Relaxed structures from a DFT study of O at the Σ7 (321)[-111] symmetric tilt grain boundary in fcc Rh

They can include metastable forms and reference structures, such as a clean host or a free molecule. Learned potentials proposed many of the starting structures, and made any amorphous part.

A periodic cell (1 O and 144 Rh atoms), relaxed in r2SCAN with the first 24 atoms held:
145
Lattice="8.7772 -4.1051 0 2.1943 8.2103 0 0 0 24.8754" pbc="T T T"
Rh 4.859 -0.434 0.525
Rh 2.664 3.671 0.525
Rh 9.247 3.671 0.525
Rh 2.851 1.184 0.847
Rh 9.433 1.184 0.847
Rh 7.239 5.289 0.847
Rh 9.316 -1.677 1.377
Rh 7.122 2.428 1.377
Rh 4.928 6.534 1.377
Rh 0.515 -0.152 1.903
Rh 7.097 -0.152 1.903
Rh 4.903 3.953 1.903
Rh 3.806 -0.152 22.973
Rh 1.611 3.953 22.973
Rh 8.194 3.953 22.973
Rh 6.025 -1.676 23.498
Rh 3.831 2.429 23.498
Rh 10.413 2.429 23.498
Rh 8.336 -2.921 24.029
Rh 6.142 1.184 24.029
Rh 3.947 5.289 24.029
Rh 1.568 -0.434 24.351
Rh 8.15 -0.434 24.351
Rh 5.956 3.671 24.351
Rh 7.141 -2.771 2.415
Rh 4.947 1.333 2.417
Rh 2.752 5.436 2.418
Rh 4.936 -1.333 2.943
Rh 2.741 2.771 2.942
Rh 9.324 2.771 2.944
Rh 2.74 0.137 3.4
Rh 9.323 0.136 3.402
Rh 7.129 4.243 3.402
Rh 0.558 1.608 3.924
Rh 7.142 1.611 3.929
Rh 4.949 5.714 3.929
Rh 7.146 -1.031 4.438
Rh 4.952 3.073 4.435
Rh 2.757 7.179 4.433
Rh 9.344 4.535 4.948
Rh 4.955 0.43 4.955
Rh 2.762 4.533 4.954
Rh 4.959 -2.218 5.457
Rh 2.761 1.884 5.455
Rh 9.346 1.887 5.457
Rh 2.756 -0.75 5.936
Rh 9.338 -0.748 5.939
Rh 7.15 3.36 5.941
Rh 0.571 0.73 6.476
Rh 7.158 0.731 6.476
Rh 4.966 4.837 6.475
Rh 7.148 -1.908 6.96
Rh 4.96 2.199 6.957
Rh 2.762 6.302 6.953
Rh 2.768 3.649 7.449
Rh 4.958 -0.446 7.457
Rh 9.345 3.656 7.475
Rh 2.774 1.011 7.982
Rh 9.355 1.009 7.982
Rh 7.159 5.124 7.99
Rh 9.357 -1.624 8.479
Rh 7.163 2.486 8.483
Rh 4.965 6.584 8.48
Rh 7.169 -0.151 9.016
Rh 0.594 -0.145 8.977
Rh 4.988 3.949 9.011
Rh 7.17 -2.775 9.474
Rh 4.976 1.321 9.463
Rh 2.786 5.384 9.457
Rh 4.96 -1.334 9.99
Rh 9.338 2.735 9.969
Rh 2.773 2.756 10
Rh 9.382 0.114 10.533
Rh 2.802 0.15 10.54
Rh 7.187 4.257 10.552
Rh 0.603 1.683 11.041
Rh 7.134 1.66 11.027
Rh 5.006 5.766 11.022
Rh 7.031 -1.175 11.549
Rh 2.848 7.091 11.461
Rh 4.873 2.91 11.567
Rh 5.028 0.427 11.909
Rh 2.889 4.518 11.899
Rh 9.455 4.619 11.966
O 9.73 2.61 12.072
Rh 8.244 0.39 12.981
Rh 1.716 0.473 12.993
Rh 6.067 4.557 12.983
Rh 3.709 -1.158 13.298
Rh 8 2.924 13.305
Rh 1.533 2.962 13.303
Rh 6.016 -2.407 13.825
Rh 3.849 1.692 13.814
Rh 1.633 5.742 13.838
Rh 6.031 0.161 14.356
Rh 3.831 4.274 14.361
Rh 10.443 4.285 14.4
Rh 8.2 -1.332 14.887
Rh 5.998 2.786 14.877
Rh 3.813 6.899 14.878
Rh 1.637 1.347 15.408
Rh 8.191 1.324 15.412
Rh 6.017 5.451 15.394
Rh 3.826 -0.128 15.858
Rh 1.626 3.982 15.863
Rh 8.216 3.974 15.856
Rh 6.011 -1.605 16.385
Rh 3.807 2.505 16.391
Rh 10.396 2.498 16.39
Rh 8.208 -3.07 16.908
Rh 6.004 1.039 16.892
Rh 3.819 5.144 16.894
Rh 1.623 -0.425 17.419
Rh 8.205 -0.427 17.42
Rh 6.01 3.682 17.413
Rh 1.62 2.219 17.928
Rh 8.206 2.219 17.915
Rh 6.013 6.326 17.914
Rh 3.826 0.749 18.399
Rh 1.634 4.852 18.401
Rh 8.217 4.854 18.4
Rh 6.012 -0.733 18.934
Rh 3.819 3.372 18.934
Rh 10.402 3.368 18.936
Rh 8.218 -2.205 19.422
Rh 6.023 1.902 19.416
Rh 3.831 6.005 19.419
Rh 1.634 0.437 19.925
Rh 8.217 0.441 19.921
Rh 6.025 4.545 19.918
Rh 3.832 -1.022 20.441
Rh 1.637 3.084 20.444
Rh 8.22 3.084 20.441
Rh 6.023 -2.488 20.947
Rh 3.829 1.617 20.946
Rh 1.635 5.722 20.947
Rh 6.015 0.144 21.472
Rh 3.821 4.249 21.472
Rh 10.403 4.248 21.475
Rh 8.212 -1.328 21.935
Rh 6.019 2.777 21.933
Rh 3.823 6.882 21.935
Rh 1.645 1.334 22.459
Rh 8.228 1.335 22.456
Rh 6.033 5.439 22.457

A periodic cell (1 O and 144 Rh atoms), relaxed in r2SCAN with the first 24 atoms held:
145
Lattice="8.7772 -4.1051 0 2.1943 8.2103 0 0 0 24.8754" pbc="T T T"
Rh 4.859 -0.434 0.525
Rh 2.664 3.671 0.525
Rh 9.247 3.671 0.525
Rh 2.851 1.184 0.847
Rh 9.433 1.184 0.847
Rh 7.239 5.289 0.847
Rh 9.316 -1.677 1.377
Rh 7.122 2.428 1.377
Rh 4.928 6.534 1.377
Rh 0.515 -0.152 1.903
Rh 7.097 -0.152 1.903
Rh 4.903 3.953 1.903
Rh 3.806 -0.152 22.973
Rh 1.611 3.953 22.973
Rh 8.194 3.953 22.973
Rh 6.025 -1.676 23.498
Rh 3.831 2.429 23.498
Rh 10.413 2.429 23.498
Rh 8.336 -2.921 24.029
Rh 6.142 1.184 24.029
Rh 3.947 5.289 24.029
Rh 1.568 -0.434 24.351
Rh 8.15 -0.434 24.351
Rh 5.956 3.671 24.351
Rh 7.136 -2.771 2.416
Rh 4.941 1.33 2.415
Rh 2.748 5.436 2.411
Rh 4.929 -1.334 2.942
Rh 2.732 2.767 2.938
Rh 9.314 2.773 2.933
Rh 2.733 0.135 3.398
Rh 9.313 0.135 3.395
Rh 7.12 4.242 3.401
Rh 0.548 1.609 3.925
Rh 7.13 1.608 3.929
Rh 4.938 5.712 3.925
Rh 7.134 -1.031 4.435
Rh 4.941 3.069 4.43
Rh 2.746 7.176 4.426
Rh 2.746 4.521 4.937
Rh 9.327 4.535 4.949
Rh 4.943 0.428 4.956
Rh 9.328 1.886 5.441
Rh 4.942 -2.218 5.456
Rh 2.749 1.883 5.451
Rh 2.741 -0.751 5.934
Rh 9.321 -0.744 5.933
Rh 7.127 3.357 5.938
Rh 0.555 0.726 6.456
Rh 7.141 0.736 6.474
Rh 4.942 4.83 6.466
Rh 2.737 6.28 6.919
Rh 7.126 -1.902 6.96
Rh 4.938 2.2 6.958
Rh 9.32 3.652 7.442
Rh 4.934 -0.445 7.463
Rh 2.742 3.654 7.452
Rh 2.747 1.014 7.974
Rh 9.332 1.012 7.984
Rh 7.123 5.124 7.98
Rh 9.318 -1.631 8.457
Rh 7.132 2.485 8.493
Rh 4.933 6.574 8.468
Rh 0.551 -0.19 8.932
Rh 7.146 -0.148 9.021
Rh 4.952 3.951 9.014
Rh 7.124 -2.802 9.467
Rh 4.949 1.321 9.477
Rh 2.774 5.423 9.456
Rh 4.925 -1.347 9.997
Rh 2.753 2.76 9.989
Rh 9.322 2.771 9.989
Rh 2.774 0.118 10.511
Rh 9.384 0.21 10.476
Rh 7.159 4.258 10.532
Rh 0.605 1.406 10.902
Rh 7.121 1.69 11.055
Rh 4.965 5.763 11.05
Rh 6.882 -1.168 11.612
Rh 4.828 2.934 11.581
Rh 2.659 7.038 11.565
Rh 4.967 0.444 11.902
Rh 2.834 4.541 11.899
Rh 9.38 4.517 11.909
O 8.981 -1.093 12.003
Rh 1.765 0.464 12.983
Rh 8.27 0.542 13.014
Rh 6.118 4.542 12.975
Rh 3.745 -1.183 13.306
Rh 8.124 2.974 13.356
Rh 1.646 3.017 13.465
Rh 6.056 -2.418 13.845
Rh 3.873 1.697 13.845
Rh 1.691 5.817 13.811
Rh 10.465 4.286 14.34
Rh 6.049 0.17 14.354
Rh 3.878 4.28 14.353
Rh 8.224 -1.304 14.94
Rh 6.033 2.794 14.894
Rh 3.845 6.896 14.879
Rh 1.653 1.322 15.426
Rh 8.24 1.353 15.429
Rh 6.055 5.448 15.404
Rh 3.857 -0.131 15.868
Rh 1.663 3.983 15.91
Rh 8.247 3.982 15.878
Rh 6.041 -1.596 16.398
Rh 3.847 2.504 16.402
Rh 10.434 2.51 16.392
Rh 8.235 -3.069 16.899
Rh 6.034 1.039 16.9
Rh 3.849 5.145 16.896
Rh 1.648 -0.432 17.429
Rh 8.228 -0.417 17.443
Rh 6.037 3.683 17.424
Rh 1.647 2.218 17.933
Rh 8.229 2.224 17.927
Rh 6.036 6.324 17.922
Rh 3.85 0.748 18.404
Rh 1.658 4.858 18.408
Rh 8.239 4.856 18.404
Rh 6.032 -0.732 18.943
Rh 3.841 3.374 18.941
Rh 10.42 3.373 18.942
Rh 8.234 -2.205 19.428
Rh 6.042 1.903 19.424
Rh 3.845 6.005 19.426
Rh 1.651 0.44 19.925
Rh 8.236 0.444 19.93
Rh 6.04 4.548 19.924
Rh 3.844 -1.02 20.445
Rh 1.652 3.086 20.447
Rh 8.233 3.087 20.449
Rh 3.841 1.618 20.949
Rh 6.034 -2.486 20.951
Rh 1.646 5.724 20.956
Rh 6.025 0.147 21.477
Rh 3.83 4.25 21.477
Rh 10.413 4.25 21.477
Rh 8.22 -1.327 21.936
Rh 6.026 2.779 21.936
Rh 3.832 6.882 21.937
Rh 1.651 1.335 22.459
Rh 8.233 1.337 22.462
Rh 6.039 5.441 22.46

A periodic cell (1 O and 143 Rh atoms), relaxed in r2SCAN with the first 24 atoms held:
144
Lattice="8.7772 -4.1051 0 2.1943 8.2103 0 0 0 24.8754" pbc="T T T"
Rh 4.859 -0.434 0.525
Rh 2.664 3.671 0.525
Rh 9.247 3.671 0.525
Rh 2.851 1.184 0.847
Rh 9.433 1.184 0.847
Rh 7.239 5.289 0.847
Rh 9.316 -1.677 1.377
Rh 7.122 2.428 1.377
Rh 4.928 6.534 1.377
Rh 0.515 -0.152 1.903
Rh 7.097 -0.152 1.903
Rh 4.903 3.953 1.903
Rh 3.806 -0.152 22.973
Rh 1.611 3.953 22.973
Rh 8.194 3.953 22.973
Rh 6.025 -1.676 23.498
Rh 3.831 2.429 23.498
Rh 10.413 2.429 23.498
Rh 8.336 -2.921 24.029
Rh 6.142 1.184 24.029
Rh 3.947 5.289 24.029
Rh 1.568 -0.434 24.351
Rh 8.15 -0.434 24.351
Rh 5.956 3.671 24.351
Rh 7.131 -2.773 2.429
Rh 4.937 1.333 2.43
Rh 2.743 5.439 2.424
Rh 4.921 -1.329 2.949
Rh 2.727 2.776 2.949
Rh 9.313 2.778 2.948
Rh 2.723 0.143 3.415
Rh 9.306 0.144 3.41
Rh 7.113 4.249 3.412
Rh 0.538 1.615 3.943
Rh 7.122 1.618 3.94
Rh 4.928 5.721 3.939
Rh 7.12 -1.022 4.445
Rh 4.928 3.084 4.447
Rh 2.731 7.184 4.457
Rh 4.927 0.44 4.975
Rh 2.733 4.547 4.96
Rh 9.312 4.546 4.974
Rh 4.922 -2.201 5.478
Rh 2.734 1.901 5.472
Rh 9.312 1.902 5.471
Rh 2.721 -0.737 5.955
Rh 9.304 -0.73 5.951
Rh 7.11 3.372 5.962
Rh 0.538 0.746 6.491
Rh 7.118 0.752 6.493
Rh 4.923 4.857 6.494
Rh 7.105 -1.886 6.976
Rh 4.916 2.229 6.983
Rh 2.719 6.325 6.985
Rh 4.915 -0.419 7.493
Rh 2.717 3.683 7.476
Rh 9.304 3.675 7.487
Rh 2.717 1.044 8.009
Rh 9.301 1.035 8.002
Rh 7.109 5.142 8.008
Rh 9.284 -1.601 8.486
Rh 7.108 2.502 8.524
Rh 4.906 6.608 8.518
Rh 7.095 -0.135 9.047
Rh 4.919 3.992 9.042
Rh 0.537 -0.129 9.065
Rh 7.118 -2.766 9.501
Rh 4.923 1.344 9.502
Rh 2.724 5.459 9.519
Rh 4.889 -1.326 10.042
Rh 2.656 2.804 9.979
Rh 9.314 2.767 10.036
Rh 2.746 0.16 10.533
Rh 9.281 0.161 10.509
Rh 7.145 4.266 10.545
Rh 0.525 1.695 11.063
Rh 7.1 1.71 11.095
Rh 4.905 5.783 11.082
Rh 6.982 -1.185 11.624
Rh 4.775 2.977 11.644
Rh 2.576 6.847 11.706
O 2.9 3.583 11.77
Rh 4.987 0.452 11.915
Rh 9.411 4.527 11.911
Rh 1.72 0.426 12.916
Rh 8.354 0.431 12.939
Rh 6.148 4.534 12.963
Rh 1.696 3.034 13.242
Rh 3.745 -1.203 13.274
Rh 8.15 2.906 13.297
Rh 6.069 -2.442 13.827
Rh 1.707 5.734 13.788
Rh 3.869 1.635 13.863
Rh 6.098 0.14 14.321
Rh 10.475 4.247 14.319
Rh 3.9 4.253 14.369
Rh 8.284 -1.339 14.824
Rh 3.857 6.874 14.837
Rh 6.058 2.765 14.864
Rh 1.665 1.32 15.356
Rh 8.265 1.311 15.376
Rh 6.068 5.429 15.386
Rh 3.872 -0.154 15.846
Rh 1.687 3.957 15.835
Rh 8.26 3.954 15.846
Rh 6.06 -1.618 16.37
Rh 3.86 2.482 16.381
Rh 10.442 2.484 16.355
Rh 8.248 -3.084 16.859
Rh 6.054 1.012 16.87
Rh 3.859 5.127 16.877
Rh 1.661 -0.437 17.387
Rh 8.25 -0.446 17.388
Rh 6.049 3.662 17.403
Rh 1.658 2.2 17.898
Rh 8.242 2.201 17.898
Rh 6.051 6.312 17.902
Rh 3.861 0.735 18.385
Rh 1.667 4.837 18.377
Rh 8.251 4.839 18.383
Rh 6.046 -0.747 18.922
Rh 3.848 3.36 18.926
Rh 10.433 3.357 18.908
Rh 8.246 -2.219 19.401
Rh 6.052 1.888 19.405
Rh 3.858 5.996 19.396
Rh 1.658 0.429 19.904
Rh 8.244 0.427 19.902
Rh 6.049 4.534 19.909
Rh 3.852 -1.03 20.433
Rh 1.657 3.075 20.43
Rh 8.242 3.075 20.428
Rh 6.041 -2.497 20.938
Rh 3.847 1.609 20.937
Rh 1.654 5.716 20.933
Rh 6.029 0.137 21.466
Rh 3.835 4.245 21.466
Rh 10.417 4.241 21.462
Rh 8.225 -1.333 21.925
Rh 6.03 2.771 21.927
Rh 3.835 6.878 21.925
Rh 1.652 1.33 22.446
Rh 8.236 1.33 22.446
Rh 6.041 5.436 22.45

A periodic cell (1 O and 143 Rh atoms), relaxed in r2SCAN with the first 24 atoms held:
144
Lattice="8.7772 -4.1051 0 2.1943 8.2103 0 0 0 24.8754" pbc="T T T"
Rh 4.859 -0.434 0.525
Rh 2.664 3.671 0.525
Rh 9.247 3.671 0.525
Rh 2.851 1.184 0.847
Rh 9.433 1.184 0.847
Rh 7.239 5.289 0.847
Rh 9.316 -1.677 1.377
Rh 7.122 2.428 1.377
Rh 4.928 6.534 1.377
Rh 0.515 -0.152 1.903
Rh 7.097 -0.152 1.903
Rh 4.903 3.953 1.903
Rh 3.806 -0.152 22.973
Rh 1.611 3.953 22.973
Rh 8.194 3.953 22.973
Rh 6.025 -1.676 23.498
Rh 3.831 2.429 23.498
Rh 10.413 2.429 23.498
Rh 8.336 -2.921 24.029
Rh 6.142 1.184 24.029
Rh 3.947 5.289 24.029
Rh 1.568 -0.434 24.351
Rh 8.15 -0.434 24.351
Rh 5.956 3.671 24.351
Rh 7.14 -2.764 2.421
Rh 4.946 1.34 2.425
Rh 2.753 5.444 2.423
Rh 2.741 2.783 2.949
Rh 9.323 2.785 2.945
Rh 4.937 -1.32 2.952
Rh 2.741 0.154 3.409
Rh 9.322 0.152 3.402
Rh 7.127 4.26 3.409
Rh 0.557 1.623 3.941
Rh 7.139 1.627 3.937
Rh 4.947 5.735 3.943
Rh 7.144 -1.01 4.449
Rh 4.95 3.096 4.448
Rh 2.757 7.203 4.436
Rh 4.951 0.458 4.971
Rh 2.762 4.561 4.964
Rh 9.339 4.559 4.962
Rh 4.955 -2.187 5.476
Rh 2.763 1.926 5.481
Rh 9.344 1.914 5.459
Rh 9.338 -0.716 5.942
Rh 7.142 3.388 5.95
Rh 2.754 -0.71 5.954
Rh 0.571 0.77 6.485
Rh 7.153 0.763 6.49
Rh 4.965 4.875 6.499
Rh 7.145 -1.869 6.979
Rh 4.965 2.242 6.987
Rh 2.761 6.351 6.963
Rh 4.954 -0.404 7.483
Rh 2.77 3.7 7.473
Rh 9.341 3.696 7.46
Rh 2.763 1.067 8.013
Rh 9.346 1.06 7.981
Rh 7.159 5.154 8.01
Rh 9.349 -1.567 8.491
Rh 7.147 2.521 8.51
Rh 4.956 6.636 8.51
Rh 0.591 -0.113 9.037
Rh 7.166 -0.112 9.059
Rh 4.993 4.005 9.075
Rh 7.191 -2.761 9.496
Rh 4.966 1.38 9.509
Rh 2.772 5.495 9.467
Rh 9.339 2.795 9.949
Rh 4.962 -1.302 10.002
Rh 2.756 2.864 10.031
Rh 2.793 0.19 10.541
Rh 9.379 0.226 10.524
Rh 7.248 4.301 10.598
Rh 0.61 1.762 10.998
Rh 4.976 5.835 11.036
Rh 7.138 1.729 11.065
Rh 6.995 -1.316 11.645
Rh 4.731 2.905 11.665
Rh 5.056 0.418 11.911
Rh 9.722 4.364 11.922
Rh 2.807 4.768 11.892
O 2.313 6.849 12.294
Rh 1.513 0.208 12.845
Rh 8.286 0.405 12.926
Rh 6.07 4.535 12.941
Rh 1.56 2.876 13.195
Rh 3.715 -1.183 13.3
Rh 8.085 2.929 13.269
Rh 6.046 -2.527 13.769
Rh 3.754 1.554 13.782
Rh 1.613 5.781 13.886
Rh 6.041 0.094 14.322
Rh 3.834 4.208 14.3
Rh 10.389 4.247 14.451
Rh 8.23 -1.364 14.818
Rh 5.972 2.726 14.824
Rh 3.821 6.845 14.904
Rh 1.618 1.287 15.348
Rh 8.197 1.299 15.367
Rh 6.014 5.394 15.368
Rh 3.826 -0.175 15.845
Rh 1.63 3.939 15.808
Rh 8.184 3.921 15.861
Rh 6.019 -1.652 16.34
Rh 3.802 2.45 16.342
Rh 10.391 2.456 16.414
Rh 8.2 -3.099 16.899
Rh 6.008 0.995 16.863
Rh 3.815 5.081 16.872
Rh 1.622 -0.462 17.407
Rh 8.207 -0.46 17.384
Rh 5.999 3.636 17.392
Rh 1.62 2.176 17.89
Rh 8.198 2.18 17.905
Rh 6.013 6.284 17.892
Rh 3.824 0.712 18.381
Rh 1.632 4.811 18.386
Rh 8.21 4.822 18.388
Rh 6.013 -0.765 18.905
Rh 3.814 3.333 18.915
Rh 10.399 3.343 18.93
Rh 8.214 -2.227 19.408
Rh 6.018 1.87 19.402
Rh 3.829 5.973 19.403
Rh 1.635 0.414 19.91
Rh 8.216 0.413 19.904
Rh 6.022 4.517 19.904
Rh 3.831 -1.043 20.427
Rh 1.633 3.057 20.426
Rh 8.217 3.063 20.433
Rh 6.021 -2.504 20.936
Rh 3.826 1.597 20.938
Rh 1.635 5.701 20.935
Rh 6.013 0.127 21.46
Rh 3.818 4.232 21.46
Rh 10.402 4.236 21.47
Rh 8.211 -1.339 21.931
Rh 6.016 2.763 21.927
Rh 3.822 6.87 21.925
Rh 8.227 1.324 22.445
Rh 6.032 5.429 22.444
Rh 1.644 1.326 22.452

A periodic cell (1 O and 144 Rh atoms), relaxed in r2SCAN with the first 24 atoms held:
145
Lattice="8.7772 -4.1051 0 2.1943 8.2103 0 0 0 24.8754" pbc="T T T"
Rh 4.859 -0.434 0.525
Rh 2.664 3.671 0.525
Rh 9.247 3.671 0.525
Rh 2.851 1.184 0.847
Rh 9.433 1.184 0.847
Rh 7.239 5.289 0.847
Rh 9.316 -1.677 1.377
Rh 7.122 2.428 1.377
Rh 4.928 6.534 1.377
Rh 0.515 -0.152 1.903
Rh 7.097 -0.152 1.903
Rh 4.903 3.953 1.903
Rh 3.806 -0.152 22.973
Rh 1.611 3.953 22.973
Rh 8.194 3.953 22.973
Rh 6.025 -1.676 23.498
Rh 3.831 2.429 23.498
Rh 10.413 2.429 23.498
Rh 8.336 -2.921 24.029
Rh 6.142 1.184 24.029
Rh 3.947 5.289 24.029
Rh 1.568 -0.434 24.351
Rh 8.15 -0.434 24.351
Rh 5.956 3.671 24.351
Rh 7.137 -2.769 2.418
Rh 4.942 1.335 2.417
Rh 2.747 5.443 2.411
Rh 4.928 -1.328 2.942
Rh 2.732 2.774 2.938
Rh 9.316 2.778 2.942
Rh 2.731 0.144 3.402
Rh 9.313 0.145 3.397
Rh 7.119 4.249 3.402
Rh 0.547 1.62 3.928
Rh 7.132 1.616 3.93
Rh 4.935 5.724 3.925
Rh 7.133 -1.022 4.435
Rh 4.936 3.079 4.428
Rh 2.744 7.19 4.433
Rh 2.745 4.551 4.937
Rh 4.942 0.439 4.956
Rh 9.327 4.547 4.956
Rh 4.94 -2.205 5.456
Rh 2.747 1.904 5.456
Rh 9.329 1.901 5.456
Rh 2.738 -0.735 5.94
Rh 9.323 -0.73 5.937
Rh 7.124 3.369 5.939
Rh 7.137 0.746 6.478
Rh 0.552 0.75 6.469
Rh 4.932 4.844 6.457
Rh 7.127 -1.888 6.964
Rh 4.932 2.214 6.958
Rh 2.737 6.326 6.956
Rh 4.935 -0.429 7.46
Rh 2.732 3.683 7.45
Rh 9.312 3.682 7.458
Rh 2.741 1.032 7.97
Rh 9.32 1.037 7.984
Rh 7.103 5.135 7.965
Rh 9.313 -1.598 8.469
Rh 7.132 2.499 8.486
Rh 4.937 6.612 8.481
Rh 0.544 -0.139 8.986
Rh 7.148 -0.131 9.029
Rh 4.949 3.979 8.993
Rh 7.115 -2.765 9.475
Rh 4.972 1.334 9.482
Rh 2.748 5.458 9.475
Rh 2.787 2.87 9.944
Rh 4.934 -1.329 9.99
Rh 9.315 2.785 9.997
Rh 2.798 0.086 10.518
Rh 9.351 0.187 10.539
Rh 7.149 4.263 10.515
Rh 9.186 -2.454 11.011
Rh 7.157 1.684 11.063
Rh 4.959 5.776 11.054
Rh 6.992 -1.185 11.595
O 2.283 1.786 11.595
Rh 4.89 2.975 11.557
Rh 2.603 7.041 11.58
Rh 5.036 0.448 11.911
Rh 9.355 4.526 11.921
Rh 2.835 4.588 11.919
Rh 1.691 0.373 13.041
Rh 8.321 0.409 12.967
Rh 6.135 4.547 12.978
Rh 3.766 -1.172 13.313
Rh 8.118 2.896 13.298
Rh 1.613 2.979 13.399
Rh 6.06 -2.435 13.845
Rh 1.664 5.775 13.832
Rh 3.9 1.638 13.881
Rh 6.08 0.138 14.341
Rh 3.888 4.247 14.344
Rh 10.444 4.241 14.371
Rh 8.245 -1.344 14.882
Rh 6.044 2.768 14.88
Rh 3.848 6.862 14.895
Rh 1.659 1.305 15.439
Rh 8.248 1.317 15.397
Rh 6.051 5.42 15.405
Rh 3.862 -0.159 15.875
Rh 1.667 3.953 15.869
Rh 8.244 3.951 15.863
Rh 6.05 -1.622 16.392
Rh 3.852 2.483 16.399
Rh 10.431 2.479 16.395
Rh 8.233 -3.092 16.9
Rh 6.043 1.015 16.891
Rh 3.848 5.112 16.903
Rh 1.649 -0.453 17.429
Rh 8.233 -0.443 17.419
Rh 6.037 3.659 17.422
Rh 1.649 2.203 17.927
Rh 8.232 2.201 17.917
Rh 6.039 6.304 17.922
Rh 3.854 0.729 18.404
Rh 1.657 4.837 18.402
Rh 8.239 4.837 18.402
Rh 6.037 -0.749 18.936
Rh 3.84 3.352 18.945
Rh 10.423 3.354 18.94
Rh 8.237 -2.217 19.421
Rh 6.044 1.886 19.419
Rh 3.849 5.988 19.423
Rh 1.654 0.428 19.923
Rh 8.237 0.429 19.92
Rh 6.04 4.531 19.924
Rh 3.847 -1.032 20.443
Rh 1.652 3.075 20.447
Rh 8.235 3.073 20.442
Rh 6.036 -2.497 20.947
Rh 3.842 1.608 20.95
Rh 1.648 5.715 20.953
Rh 6.026 0.137 21.474
Rh 3.83 4.242 21.479
Rh 10.414 4.243 21.475
Rh 8.221 -1.333 21.935
Rh 6.027 2.77 21.934
Rh 3.833 6.878 21.934
Rh 1.651 1.331 22.459
Rh 8.233 1.331 22.457
Rh 6.039 5.436 22.458

A periodic cell (1 O and 144 Rh atoms), relaxed in r2SCAN with the first 24 atoms held:
145
Lattice="8.7772 -4.1051 0 2.1943 8.2103 0 0 0 24.8754" pbc="T T T"
Rh 4.859 -0.434 0.525
Rh 2.664 3.671 0.525
Rh 9.247 3.671 0.525
Rh 2.851 1.184 0.847
Rh 9.433 1.184 0.847
Rh 7.239 5.289 0.847
Rh 9.316 -1.677 1.377
Rh 7.122 2.428 1.377
Rh 4.928 6.534 1.377
Rh 0.515 -0.152 1.903
Rh 7.097 -0.152 1.903
Rh 4.903 3.953 1.903
Rh 3.806 -0.152 22.973
Rh 1.611 3.953 22.973
Rh 8.194 3.953 22.973
Rh 6.025 -1.676 23.498
Rh 3.831 2.429 23.498
Rh 10.413 2.429 23.498
Rh 8.336 -2.921 24.029
Rh 6.142 1.184 24.029
Rh 3.947 5.289 24.029
Rh 1.568 -0.434 24.351
Rh 8.15 -0.434 24.351
Rh 5.956 3.671 24.351
Rh 7.135 -2.769 2.418
Rh 4.943 1.334 2.415
Rh 2.747 5.445 2.412
Rh 4.928 -1.334 2.936
Rh 2.73 2.778 2.936
Rh 9.316 2.782 2.944
Rh 2.731 0.146 3.401
Rh 9.312 0.148 3.4
Rh 7.122 4.251 3.404
Rh 0.544 1.622 3.928
Rh 7.132 1.621 3.929
Rh 4.934 5.731 3.911
Rh 7.126 -1.019 4.434
Rh 4.94 3.085 4.421
Rh 2.741 7.196 4.434
Rh 4.94 0.436 4.941
Rh 2.74 4.556 4.936
Rh 9.331 4.552 4.962
Rh 2.741 1.899 5.444
Rh 4.942 -2.197 5.46
Rh 9.328 1.908 5.457
Rh 2.737 -0.726 5.938
Rh 9.313 -0.729 5.932
Rh 7.13 3.377 5.948
Rh 4.943 4.873 6.423
Rh 7.139 0.749 6.478
Rh 0.557 0.756 6.479
Rh 4.934 2.196 6.918
Rh 7.137 -1.881 6.971
Rh 2.743 6.334 6.96
Rh 2.711 3.688 7.417
Rh 4.936 -0.419 7.46
Rh 9.322 3.685 7.469
Rh 9.318 1.044 7.985
Rh 2.749 1.055 7.988
Rh 7.14 5.149 7.992
Rh 9.335 -1.587 8.49
Rh 7.132 2.496 8.502
Rh 4.939 6.621 8.493
Rh 4.861 3.945 8.786
Rh 0.571 -0.124 9.02
Rh 7.144 -0.12 9.03
Rh 7.18 -2.749 9.485
Rh 4.945 1.36 9.51
Rh 2.738 5.466 9.474
Rh 4.944 -1.307 9.986
Rh 2.736 2.824 10.003
Rh 9.341 2.791 10.009
Rh 2.785 0.231 10.517
Rh 9.358 0.186 10.538
O 5.378 4.25 10.614
Rh 7.334 4.283 10.618
Rh 0.592 1.72 11.066
Rh 7.139 1.677 11.074
Rh 4.945 6.028 11.281
Rh 7.034 -1.172 11.586
Rh 2.608 7.056 11.58
Rh 4.707 2.795 11.841
Rh 5.011 0.363 11.937
Rh 2.808 4.571 11.913
Rh 9.48 4.568 11.937
Rh 1.732 0.413 12.97
Rh 8.325 0.424 12.975
Rh 6.142 4.548 13.017
Rh 1.573 2.911 13.305
Rh 8.159 2.926 13.297
Rh 3.786 -1.15 13.437
Rh 6.079 -2.448 13.836
Rh 1.669 5.766 13.844
Rh 3.839 1.584 13.905
Rh 3.871 4.218 14.349
Rh 6.084 0.133 14.362
Rh 10.47 4.239 14.367
Rh 8.247 -1.345 14.879
Rh 6.047 2.752 14.875
Rh 3.843 6.854 14.896
Rh 1.655 1.304 15.409
Rh 8.249 1.315 15.396
Rh 6.053 5.407 15.438
Rh 3.859 -0.173 15.927
Rh 1.669 3.947 15.865
Rh 8.25 3.944 15.868
Rh 6.054 -1.632 16.397
Rh 3.851 2.469 16.401
Rh 10.433 2.473 16.395
Rh 8.233 -3.095 16.897
Rh 6.046 1.011 16.9
Rh 3.847 5.106 16.897
Rh 1.647 -0.454 17.43
Rh 8.236 -0.448 17.416
Rh 6.04 3.646 17.427
Rh 1.649 2.196 17.921
Rh 8.233 2.195 17.92
Rh 6.039 6.289 17.936
Rh 3.853 0.727 18.418
Rh 1.658 4.831 18.403
Rh 8.242 4.828 18.405
Rh 6.037 -0.755 18.941
Rh 3.841 3.35 18.942
Rh 10.424 3.352 18.94
Rh 8.238 -2.222 19.42
Rh 6.045 1.879 19.428
Rh 3.848 5.986 19.425
Rh 1.653 0.426 19.926
Rh 8.237 0.423 19.921
Rh 6.043 4.526 19.927
Rh 3.847 -1.036 20.449
Rh 1.651 3.071 20.443
Rh 8.234 3.07 20.445
Rh 6.037 -2.5 20.949
Rh 1.647 5.711 20.948
Rh 3.841 1.607 20.954
Rh 6.025 0.134 21.477
Rh 3.83 4.24 21.478
Rh 10.414 4.241 21.475
Rh 8.221 -1.335 21.935
Rh 6.026 2.768 21.937
Rh 3.831 6.875 21.936
Rh 1.65 1.331 22.459
Rh 8.234 1.329 22.457
Rh 6.039 5.434 22.459
